Relaxed point defects in MgGa2SiN4 (Pmn21)

Each is one defect in a periodic cell, named by the atoms that it adds and removes. Nearby atoms may have rearranged, and its site needn't be the most stable one. Unless it was free, the lattice is the bulk crystal's, which may come from another functional.

Si in place of one N atom (Ga16Mg8N31Si9, charge -1), loosely relaxed in r2SCAN:
64
Lattice="6.4035 5.387 -5.0908 6.4035 -5.387 -5.0908 -6.4035 5.387 -5.0908" pbc="T T T"
N 4.926 3.46 -13.293
N 7.842 3.461 -13.291
Si 6.384 4.201 -12.668
N 1.837 1.815 -10.873
N 6.385 4.221 -10.921
N 4.63 1.707 -10.767
N 8.134 1.707 -10.767
N 1.737 7.127 -10.768
N 3.196 4.659 -10.694
Mg 6.383 0.838 -10.181
Si 3.178 0.967 -10.165
Si 9.586 0.967 -10.162
Ga 1.604 3.601 -10.165
Ga 4.747 3.561 -10.186
Ga 8.021 3.56 -10.182
Si 3.159 6.327 -10.159
Ga 1.559 8.974 -10.14
Si -0.025 0.798 -8.378
N 3.259 1.087 -8.431
N 9.503 1.092 -8.428
N 3.179 6.377 -8.429
N 4.951 3.607 -8.254
N 7.814 3.607 -8.252
N 4.948 -1.725 -8.23
N 7.816 -1.724 -8.23
N -1.507 3.725 -8.216
N 1.466 3.723 -8.214
N 6.381 0.717 -8.095
N -0.021 6.083 -8.122
Mg 3.13 -0.837 -7.686
Mg 9.638 -0.835 -7.692
Si 6.382 4.383 -7.676
Si 6.381 -0.957 -7.605
Ga 4.825 1.774 -7.617
Ga 7.935 1.774 -7.614
Ga -1.748 1.881 -7.565
Ga 1.705 1.877 -7.567
Si -0.02 4.418 -7.626
Mg 3.233 4.524 -7.623
Ga -1.623 7.052 -7.611
Ga 1.582 7.051 -7.611
N 6.383 4.224 -5.953
N 6.383 -1.08 -5.868
N -0.022 4.317 -5.88
N 4.522 -3.573 -5.782
Mg 6.382 -4.496 -5.688
N 4.624 1.74 -5.68
N 3.167 -0.729 -5.6
N -1.85 1.81 -5.604
N 1.806 1.809 -5.605
N -3.264 4.659 -5.535
N 3.221 4.659 -5.53
Mg -0.021 0.849 -5.28
Ga 4.76 -1.787 -5.076
Mg 6.382 0.836 -5.108
Si 3.203 0.941 -5.07
Ga -1.648 3.646 -5.07
Ga 1.604 3.645 -5.069
Ga 4.804 3.587 -5.051
N 3.182 0.994 -3.34
N -0.022 0.736 -2.976
Ga -1.672 1.82 -2.622
Ga 1.628 1.822 -2.622
Mg 3.128 -0.86 -2.537

Si in place of one N atom (Ga16Mg8N31Si9, charge -3), loosely relaxed in r2SCAN:
64
Lattice="6.4035 5.387 -5.0908 6.4035 -5.387 -5.0908 -6.4035 5.387 -5.0908" pbc="T T T"
N 4.973 3.591 -13.413
N 7.869 3.63 -13.368
Si 6.403 4.425 -12.856
N 6.402 4.261 -11.145
N 1.858 1.8 -10.766
N 4.661 1.759 -10.804
N 8.179 1.793 -10.761
N 3.193 4.707 -10.781
N 1.781 7.161 -10.792
Ga 4.774 3.599 -10.325
Si 3.25 0.927 -10.206
Si 9.624 1.029 -10.155
Ga 1.669 3.633 -10.226
Ga 7.992 3.66 -10.215
Mg 0.126 6.176 -10.171
Si 3.189 6.359 -10.188
Ga 1.634 8.998 -10.202
Mg 6.397 0.941 -10.143
N 5.105 4.387 -8.683
N 3.213 0.952 -8.502
N -0.065 0.672 -8.383
N 9.614 1.161 -8.419
N 3.204 6.478 -8.438
N 1.478 3.682 -8.303
N 7.824 3.663 -8.26
N 5.004 -1.726 -8.236
N 7.883 -1.626 -8.163
N -1.336 3.611 -8.187
N 6.374 0.779 -8.077
N 0.085 6.126 -8.108
Ga 1.571 1.745 -7.859
Mg 9.669 -0.782 -7.76
Mg -3.163 4.431 -7.656
Mg 3.337 4.442 -7.66
Ga -1.518 7.151 -7.668
Si 6.415 -0.899 -7.605
Mg 3.222 -0.839 -7.608
Ga -1.503 1.748 -7.626
Ga 7.955 1.811 -7.638
Si 0.076 4.457 -7.605
Si 6.432 4.522 -7.646
Ga 1.624 7.189 -7.614
Ga 4.64 1.936 -7.447
N 6.432 -1.083 -5.877
N 6.413 4.247 -5.929
N -0.012 4.474 -5.869
N 4.627 -3.59 -5.684
N -1.804 1.772 -5.692
Si 1.506 1.646 -5.631
N -3.171 4.624 -5.615
N 3.241 4.762 -5.552
N 3.297 -0.877 -5.497
Mg 6.422 -4.541 -5.379
N 4.773 1.528 -5.409
Ga 4.761 3.479 -5.231
Ga -1.551 3.607 -5.095
Ga 4.884 -1.82 -5.031
Ga 1.633 3.772 -5.042
Si 3.345 0.779 -4.915
Mg -0.413 0.529 -4.767
N 3.264 0.958 -3.177
N 0.084 0.898 -2.684
Ga 1.691 1.88 -2.561
Ga -1.603 1.837 -2.512

Si in place of one N atom (Ga16Mg8N31Si9, charge +2, atomic moments summing to 0.6 μB), loosely relaxed in r2SCAN:
64
Lattice="6.4035 5.387 -5.0908 6.4035 -5.387 -5.0908 -6.4035 5.387 -5.0908" pbc="T T T"
N 4.971 3.598 -13.294
N 7.832 3.598 -13.293
Si 6.401 4.41 -12.726
N 6.401 4.29 -10.967
N 4.83 1.54 -10.792
N 7.965 1.527 -10.793
N 1.864 1.74 -10.784
N 3.188 4.67 -10.71
N 1.828 7.156 -10.743
Ga 4.71 3.656 -10.292
Ga 8.09 3.656 -10.29
Si 3.244 0.883 -10.172
Si 9.558 0.88 -10.172
Ga 1.618 3.573 -10.205
Si 3.237 6.352 -10.157
Ga 1.587 8.973 -10.149
Mg 6.399 2.046 -9.441
N 3.19 1.027 -8.438
N 9.612 1.027 -8.439
N -0.003 6.185 -8.446
N 3.213 6.388 -8.421
N 5.016 3.504 -8.33
N 7.786 3.503 -8.33
N -1.431 3.609 -8.268
N 1.427 3.609 -8.269
N 4.959 -1.811 -8.174
N 7.845 -1.812 -8.172
N -0.003 0.698 -8.144
N 6.401 0.73 -7.9
Si -0.001 4.534 -7.877
Mg 3.198 -0.884 -7.696
Mg 9.606 -0.885 -7.696
Ga -1.568 1.77 -7.652
Ga 1.563 1.77 -7.653
Mg 3.213 4.465 -7.676
Ga -1.556 7.107 -7.734
Ga 1.55 7.106 -7.737
Si 6.402 -1.014 -7.606
Si 6.401 4.38 -7.65
Ga 4.697 1.724 -7.53
Ga 8.105 1.723 -7.531
N 6.4 -1.156 -5.877
N 6.402 4.28 -5.911
N 4.531 -3.648 -5.694
N -1.738 1.783 -5.688
N 1.734 1.78 -5.689
N 4.571 1.767 -5.652
Si 0.009 5.251 -5.738
N 3.21 -0.719 -5.619
N -3.251 4.608 -5.578
N 3.249 4.605 -5.577
Mg 6.401 0.847 -5.377
Mg 6.4 -4.537 -5.168
Ga 4.78 -1.814 -5.113
Mg -0.003 0.854 -5.101
Si 3.162 0.963 -5.066
Ga 4.815 3.584 -5.058
Ga -1.675 3.611 -4.997
Ga 1.674 3.606 -4.996
N 3.185 1.001 -3.33
N -0.003 0.68 -3.007
Mg 3.187 -0.922 -2.586
Ga -1.605 1.733 -2.525
Ga 1.6 1.732 -2.525

Si in place of one N atom (Ga16Mg8N31Si9, charge +4, atomic moments summing to 0.5 μB), loosely relaxed in r2SCAN:
64
Lattice="6.4035 5.387 -5.0908 6.4035 -5.387 -5.0908 -6.4035 5.387 -5.0908" pbc="T T T"
N 4.964 3.601 -13.297
N 7.839 3.601 -13.297
Si 6.401 4.407 -12.736
N 6.401 4.286 -10.971
N 4.917 1.464 -10.791
N 7.884 1.463 -10.792
N 1.911 1.735 -10.794
N 3.168 4.662 -10.714
N 1.809 7.15 -10.72
Ga 4.715 3.723 -10.272
Ga 8.087 3.724 -10.272
Si 3.278 0.864 -10.166
Si 9.525 0.864 -10.166
Ga 1.625 3.555 -10.209
Si 3.224 6.339 -10.157
Ga 1.593 8.982 -10.156
Mg 6.402 2.191 -9.338
N 3.208 1.023 -8.442
N 9.594 1.023 -8.442
N 3.221 6.381 -8.423
N 5.016 3.51 -8.322
N 7.787 3.51 -8.322
N -0.002 6.144 -8.31
N 4.977 -1.806 -8.212
N 7.825 -1.807 -8.213
N -0.002 0.689 -8.158
N -1.438 3.588 -8.246
N 1.434 3.589 -8.246
N 6.401 0.732 -7.94
Si -0.002 4.453 -7.918
Ga -1.598 7.135 -7.758
Ga 1.594 7.135 -7.758
Mg 3.211 -0.886 -7.701
Mg 9.592 -0.887 -7.702
Ga -1.575 1.731 -7.668
Ga 1.57 1.731 -7.668
Mg 3.22 4.459 -7.682
Si 6.401 -0.999 -7.616
Si 6.401 4.402 -7.635
Ga 4.701 1.71 -7.511
Ga 8.101 1.71 -7.511
N 6.401 -1.163 -5.878
N 6.401 4.295 -5.902
Si -0.002 5.666 -5.812
N 4.487 -3.652 -5.704
N -1.743 1.747 -5.707
N 1.738 1.747 -5.707
N 3.231 -0.725 -5.623
N 4.59 1.763 -5.629
N -3.19 4.591 -5.59
N 3.185 4.591 -5.59
Mg 6.401 0.831 -5.318
Mg 6.401 -4.527 -5.176
Ga 4.774 -1.832 -5.118
Mg -0.002 0.852 -5.1
Si 3.175 0.953 -5.066
Ga 4.807 3.595 -5.065
Ga -1.704 3.529 -4.998
Ga 1.699 3.529 -4.999
N 3.179 0.994 -3.332
N -0.002 0.692 -3.005
Mg 3.18 -0.928 -2.592
Ga -1.601 1.731 -2.529
Ga 1.597 1.731 -2.529

Si in place of one N atom (Ga16Mg8N31Si9, charge +6, atomic moments summing to 0.5 μB), loosely relaxed in r2SCAN:
64
Lattice="6.4035 5.387 -5.0908 6.4035 -5.387 -5.0908 -6.4035 5.387 -5.0908" pbc="T T T"
N 7.828 3.624 -13.305
N 5.007 3.54 -13.17
Mg 3.291 4.588 -12.769
Si 6.448 4.408 -12.661
N 6.41 4.368 -10.916
N 8.175 1.76 -10.772
Ga 1.637 3.599 -10.786
N 1.754 7.2 -10.826
N 1.753 1.714 -10.655
N 4.647 1.742 -10.724
N 3.207 4.717 -10.647
Ga 4.802 3.584 -10.273
Si 3.216 6.534 -10.267
Si 3.247 0.868 -10.195
Mg 6.439 0.873 -10.206
Si 9.595 1.013 -10.164
Ga 1.633 9.015 -10.154
Ga 7.976 3.577 -10.132
Mg 0.152 6.212 -10.108
Mg 2.988 4.734 -8.656
N 3.226 0.909 -8.455
N 3.203 6.635 -8.53
N 9.607 1.079 -8.434
N 4.971 -1.768 -8.214
N -0.04 0.675 -8.158
Ga 1.533 1.658 -8.233
N -1.232 3.576 -8.199
N 7.695 3.593 -8.227
N 6.426 0.709 -8.116
N 7.848 -1.802 -7.961
N 4.683 3.631 -8.012
N 0.104 6.022 -8.043
Ga 4.833 1.611 -7.788
N 1.78 3.473 -7.665
Mg 3.19 -0.95 -7.599
Si 6.319 -0.945 -7.584
Ga -1.563 1.77 -7.646
Ga 7.984 1.785 -7.643
Si 6.32 4.395 -7.552
Ga -1.519 7.065 -7.552
Ga 1.623 7.202 -7.602
Si 0.121 4.363 -7.452
Si 3.327 3.398 -6.731
N 4.104 2.03 -5.881
N 6.348 -0.99 -5.845
N 6.375 4.266 -5.829
N 4.602 -3.616 -5.695
N -1.733 1.813 -5.737
N 0.023 4.301 -5.725
N -3.199 4.625 -5.643
N 3.192 -0.746 -5.497
N 3.221 4.577 -5.451
Mg 6.308 -4.578 -5.201
Mg -0.1 0.846 -5.052
Ga 4.842 -1.816 -5.017
Ga -1.648 3.62 -5.046
Si 3.176 0.858 -4.946
Ga 4.937 3.637 -4.831
Ga 1.507 3.705 -4.774
N 3.229 1.013 -3.26
N -0.058 0.685 -2.971
Mg 3.221 -0.997 -2.604
Ga 1.56 1.617 -2.499
Ga -1.62 1.796 -2.531

Si in place of one Mg atom (Ga16Mg7N32Si9, charge +2), loosely relaxed in r2SCAN:
64
Lattice="6.4035 5.387 -5.0908 6.4035 -5.387 -5.0908 -6.4035 5.387 -5.0908" pbc="T T T"
N 4.964 3.619 -13.349
N 7.837 3.619 -13.349
Si 6.4 4.387 -12.779
N 6.401 4.353 -11.035
N 4.523 1.793 -10.799
N 8.277 1.793 -10.798
N 1.757 7.168 -10.794
N 1.54 1.635 -10.712
N 3.169 4.645 -10.664
Mg 6.4 0.889 -10.27
Si 3.161 0.92 -10.16
Si 9.639 0.92 -10.159
Ga 1.566 3.626 -10.174
Ga 4.779 3.63 -10.19
Ga 8.023 3.63 -10.19
Si 3.19 6.347 -10.191
Ga 1.64 8.995 -10.184
N -0.003 0.707 -8.383
N 3.19 1.052 -8.436
N 9.612 1.052 -8.436
N 3.216 6.451 -8.441
N 4.972 -1.774 -8.23
N 7.829 -1.774 -8.23
N 6.401 0.728 -8.165
N -1.42 3.626 -8.24
N 1.415 3.626 -8.24
N 4.987 3.634 -8.221
N 7.815 3.634 -8.22
N -0.003 6.128 -8.093
Mg 3.204 -0.868 -7.67
Mg 9.596 -0.868 -7.67
Ga -1.617 1.801 -7.656
Ga 1.611 1.801 -7.657
Ga 4.82 1.772 -7.659
Ga 7.982 1.772 -7.658
Mg 3.195 4.527 -7.694
Si 6.401 4.47 -7.665
Si 6.4 -0.951 -7.648
Si -0.002 4.435 -7.618
Ga -1.615 7.166 -7.649
Ga 1.608 7.166 -7.648
N 6.4 -1.037 -5.902
N -0.003 4.333 -5.88
N 6.4 4.56 -5.827
N -1.772 1.745 -5.724
N 1.765 1.744 -5.725
N 4.64 1.781 -5.704
N 4.858 -3.754 -5.62
N 3.23 -0.742 -5.574
N -3.206 4.652 -5.595
N 3.201 4.652 -5.595
Si 6.402 -4.572 -5.107
Ga 4.831 -1.762 -5.083
Mg -0.003 0.864 -5.142
Mg 6.4 0.869 -5.112
Si 3.207 0.959 -5.101
Ga -1.608 3.602 -5.097
Ga 1.602 3.601 -5.097
Ga 4.757 3.606 -5.093
N 3.181 1.063 -3.352
N -0.004 0.736 -3.083
Mg 3.203 -0.86 -2.603
Ga -1.567 1.77 -2.588
Ga 1.56 1.77 -2.59
